Relaxed structures: Rh(111) on Sr-ended SrHfO3(101) (orthorhombic perovskite structure)

The metal film is strained to fit the substrate, and the learned potential PET-MAD placed it. DFT then relaxed the substrate's upper half and the film's two nearest planes, with the rest of the film rigid.

The substrate's slab alone (24 Hf, 72 O and 24 Sr atoms), relaxed in r2SCAN+rVV10:
120
Lattice="0 8.1393 0 -16.3127 0 0 0 0 30.6671" pbc="T T F"
O -14.279 2.038 5.5
O -6.122 2.038 5.5
O -10.022 6.107 5.634
O -1.865 6.107 5.634
O -12.189 4.129 5.71
O -4.033 4.129 5.71
O -12.189 8.087 5.711
O -4.033 8.087 5.711
Hf -14.206 0.064 5.914
Hf -6.05 0.064 5.914
Hf -14.206 4.012 5.914
Hf -6.05 4.012 5.914
Hf -10.172 4.103 5.939
Hf -2.015 4.103 5.939
Hf -10.172 8.111 5.939
Hf -2.015 8.111 5.939
O -16.268 0.047 6.132
O -8.111 0.047 6.132
O -10.167 2.037 6.119
O -2.011 2.037 6.119
O -16.268 4.029 6.132
O -8.111 4.029 6.132
O -14.287 6.108 6.062
O -6.13 6.108 6.062
Sr -12.261 6.106 7.646
Sr -4.105 6.106 7.646
Sr -16.299 6.106 7.68
Sr -8.143 6.106 7.68
O -14 0.319 7.849
O -5.844 0.319 7.849
Sr -16.205 2.038 7.774
Sr -8.049 2.038 7.774
O -13.999 3.756 7.849
O -5.843 3.756 7.849
Sr -12.064 2.037 7.861
Sr -3.907 2.037 7.861
O -10.411 4.36 7.866
O -2.255 4.36 7.866
O -10.41 7.851 7.866
O -2.254 7.851 7.866
O -9.921 2.035 9.518
O -1.764 2.035 9.518
O -13.878 6.105 9.631
O -5.722 6.105 9.631
O -16.262 4.385 9.659
O -8.105 4.385 9.659
O -16.262 7.824 9.66
O -8.106 7.824 9.66
Hf -14.231 0.005 9.916
Hf -10.134 0.008 9.923
Hf -6.075 0.005 9.916
Hf -1.977 0.008 9.923
Hf -14.231 4.066 9.915
Hf -10.134 4.063 9.923
Hf -6.074 4.066 9.915
Hf -1.978 4.063 9.923
O -14.573 2.035 10.115
O -6.416 2.035 10.115
O -12.185 0.301 10.154
O -4.029 0.301 10.154
O -12.185 3.768 10.154
O -4.029 3.768 10.154
O -10.372 6.104 10.237
O -2.215 6.104 10.237
Sr -12.302 6.106 11.821
Sr -8.172 6.106 11.781
Sr -4.144 6.107 11.822
Sr -0.018 6.106 11.779
O -9.902 0.314 11.935
O -1.747 0.311 11.937
O -9.9 3.754 11.938
O -1.744 3.754 11.934
O -14.445 4.374 11.942
O -6.3 4.364 11.943
O -14.446 7.841 11.944
O -6.289 7.846 11.943
Sr -12.066 2.036 11.973
Sr -8.015 2.033 12.045
Sr -3.909 2.035 11.975
Sr -16.172 2.033 12.05
O -13.903 2.038 13.696
O -5.759 2.036 13.711
O -9.738 6.103 13.738
O -1.57 6.106 13.745
O -12.175 4.44 13.786
O -4.018 4.454 13.767
O -12.173 7.763 13.786
O -4.018 7.763 13.792
Hf -10.142 0.01 14.012
Hf -1.984 0.014 14.018
Hf -14.214 4.095 14.024
Hf -10.14 4.06 14.016
Hf -6.054 4.092 14.03
Hf -1.987 4.055 14.009
Hf -14.211 8.123 14.031
Hf -6.052 8.118 14.028
O -16.247 0.386 14.183
O -8.092 0.365 14.178
O -10.542 2.034 14.183
O -2.416 2.035 14.177
O -16.251 3.691 14.173
O -8.091 3.707 14.207
O -14.522 6.107 14.375
O -6.365 6.106 14.361
Sr -12.165 6.109 15.809
Sr -8.379 6.121 15.835
Sr -4.01 6.087 15.812
Sr -0.242 6.105 15.833
Sr -7.817 2.023 15.936
Sr -4.1 2.029 15.939
Sr -12.249 2.055 15.928
O -14.014 0.347 16.028
O -5.883 0.337 16.032
Sr -15.943 2.049 15.954
O -14.042 3.724 16.029
O -5.832 3.753 16.03
O -10.296 4.383 16.01
O -2.112 4.394 16.008
O -10.252 7.801 16.01
O -2.104 7.805 16.013

The substrate's slab alone (24 Hf, 72 O and 24 Sr atoms), relaxed in r2SCAN+rVV10:
120
Lattice="0 8.1393 0 -16.3127 0 0 0 0 30.6671" pbc="T T F"
O -14.279 2.038 5.5
O -6.122 2.038 5.5
O -10.022 6.107 5.634
O -1.865 6.107 5.634
O -12.189 4.129 5.71
O -4.033 4.129 5.71
O -12.189 8.087 5.711
O -4.033 8.087 5.711
Hf -14.206 0.064 5.914
Hf -6.05 0.064 5.914
Hf -14.206 4.012 5.914
Hf -6.05 4.012 5.914
Hf -10.172 4.103 5.939
Hf -2.015 4.103 5.939
Hf -10.172 8.111 5.939
Hf -2.015 8.111 5.939
O -16.268 0.047 6.132
O -8.111 0.047 6.132
O -10.167 2.037 6.119
O -2.011 2.037 6.119
O -16.268 4.029 6.132
O -8.111 4.029 6.132
O -14.287 6.108 6.062
O -6.13 6.108 6.062
Sr -12.261 6.106 7.646
Sr -4.105 6.106 7.646
Sr -16.299 6.106 7.68
Sr -8.143 6.106 7.68
O -14 0.319 7.849
O -5.844 0.319 7.849
Sr -16.205 2.038 7.774
Sr -8.049 2.038 7.774
O -13.999 3.756 7.849
O -5.843 3.756 7.849
Sr -12.064 2.037 7.861
Sr -3.907 2.037 7.861
O -10.411 4.36 7.866
O -2.255 4.36 7.866
O -10.41 7.851 7.866
O -2.254 7.851 7.866
O -9.921 2.035 9.518
O -1.764 2.035 9.518
O -13.878 6.105 9.631
O -5.722 6.105 9.631
O -16.262 4.385 9.659
O -8.105 4.385 9.659
O -16.262 7.824 9.66
O -8.106 7.824 9.66
Hf -14.231 0.005 9.916
Hf -10.134 0.008 9.923
Hf -6.075 0.005 9.916
Hf -1.977 0.008 9.923
Hf -14.231 4.066 9.915
Hf -10.134 4.063 9.923
Hf -6.074 4.066 9.915
Hf -1.978 4.063 9.923
O -14.573 2.035 10.115
O -6.416 2.035 10.115
O -12.185 0.301 10.154
O -4.029 0.301 10.154
O -12.185 3.768 10.154
O -4.029 3.768 10.154
O -10.372 6.104 10.237
O -2.215 6.104 10.237
Sr -12.3 6.105 11.825
Sr -8.174 6.105 11.783
Sr -4.144 6.105 11.825
Sr -0.018 6.105 11.783
O -9.904 0.316 11.934
O -1.747 0.316 11.934
O -9.904 3.755 11.934
O -1.747 3.755 11.934
O -14.447 4.372 11.94
O -6.29 4.372 11.94
O -14.447 7.838 11.941
O -6.291 7.838 11.941
Sr -12.066 2.035 11.977
Sr -3.909 2.035 11.977
Sr -16.172 2.035 12.051
Sr -8.016 2.035 12.051
O -13.914 2.035 13.694
O -5.757 2.035 13.694
O -9.741 6.105 13.735
O -1.584 6.105 13.735
O -12.177 4.447 13.787
O -4.02 4.447 13.787
O -12.176 7.763 13.787
O -4.02 7.763 13.787
Hf -10.142 0.013 14.013
Hf -1.986 0.013 14.013
Hf -14.213 4.091 14.027
Hf -10.142 4.058 14.013
Hf -6.056 4.091 14.027
Hf -1.986 4.058 14.013
Hf -14.213 8.119 14.027
Hf -6.056 8.119 14.027
O -16.25 0.373 14.178
O -8.094 0.373 14.178
O -10.564 2.035 14.175
O -2.408 2.035 14.175
O -16.25 3.698 14.178
O -8.094 3.698 14.178
O -14.524 6.105 14.372
O -6.368 6.105 14.372
Sr -12.159 6.105 15.809
Sr -8.392 6.105 15.838
Sr -4.003 6.105 15.809
Sr -0.236 6.105 15.838
Sr -12.252 2.036 15.936
Sr -4.096 2.036 15.936
O -14.031 0.348 16.026
O -5.875 0.348 16.026
Sr -15.943 2.035 15.951
Sr -7.787 2.035 15.951
O -14.032 3.724 16.026
O -5.875 3.724 16.026
O -10.268 4.402 16.007
O -2.112 4.402 16.007
O -10.268 7.808 16.007
O -2.112 7.808 16.007

The strained film alone (84 Rh atoms), relaxed in r2SCAN+rVV10:
84
Lattice="0 8.1393 0 -16.3127 0 0 0 0 30.6671" pbc="T T F"
Rh -1.317 0.024 18.341
Rh -12.969 0.412 18.341
Rh -8.309 0.799 18.341
Rh -3.648 1.187 18.341
Rh -15.3 1.575 18.341
Rh -10.639 1.962 18.341
Rh -5.978 2.35 18.341
Rh -1.317 2.737 18.341
Rh -12.969 3.125 18.341
Rh -8.309 3.512 18.341
Rh -3.648 3.9 18.341
Rh -15.3 4.288 18.341
Rh -10.639 4.675 18.341
Rh -5.978 5.063 18.341
Rh -1.317 5.45 18.341
Rh -12.969 5.838 18.341
Rh -8.309 6.226 18.341
Rh -3.648 6.613 18.341
Rh -15.3 7.001 18.341
Rh -10.639 7.388 18.341
Rh -5.978 7.776 18.341
Rh -16.081 0.207 20.486
Rh -11.421 0.595 20.486
Rh -6.76 0.983 20.486
Rh -2.099 1.37 20.486
Rh -13.751 1.758 20.486
Rh -9.09 2.145 20.486
Rh -4.429 2.533 20.486
Rh -16.081 2.921 20.486
Rh -11.421 3.308 20.486
Rh -6.76 3.696 20.486
Rh -2.099 4.083 20.486
Rh -13.751 4.471 20.486
Rh -9.09 4.858 20.486
Rh -4.429 5.246 20.486
Rh -16.081 5.634 20.486
Rh -11.421 6.021 20.486
Rh -6.76 6.409 20.486
Rh -2.099 6.796 20.486
Rh -13.751 7.184 20.486
Rh -9.09 7.572 20.486
Rh -4.429 7.959 20.486
Rh -2.878 0.002 22.628
Rh -14.53 0.39 22.628
Rh -9.869 0.777 22.628
Rh -5.209 1.165 22.628
Rh -0.548 1.552 22.628
Rh -12.2 1.94 22.628
Rh -7.539 2.328 22.628
Rh -2.878 2.715 22.628
Rh -14.53 3.103 22.628
Rh -9.869 3.49 22.628
Rh -5.209 3.878 22.628
Rh -0.548 4.266 22.628
Rh -12.2 4.653 22.628
Rh -7.539 5.041 22.628
Rh -2.878 5.428 22.628
Rh -14.53 5.816 22.628
Rh -9.869 6.203 22.628
Rh -5.209 6.591 22.628
Rh -0.548 6.979 22.628
Rh -12.2 7.366 22.628
Rh -7.539 7.754 22.628
Rh -1.325 0.131 24.815
Rh -12.977 0.519 24.815
Rh -8.316 0.907 24.815
Rh -3.655 1.294 24.815
Rh -15.307 1.682 24.815
Rh -10.646 2.069 24.815
Rh -5.986 2.457 24.815
Rh -1.325 2.844 24.815
Rh -12.977 3.232 24.815
Rh -8.316 3.62 24.815
Rh -3.655 4.007 24.815
Rh -15.307 4.395 24.815
Rh -10.646 4.782 24.815
Rh -5.986 5.17 24.815
Rh -1.325 5.558 24.815
Rh -12.977 5.945 24.815
Rh -8.316 6.333 24.815
Rh -3.655 6.72 24.815
Rh -15.307 7.108 24.815
Rh -10.646 7.495 24.815
Rh -5.986 7.883 24.815
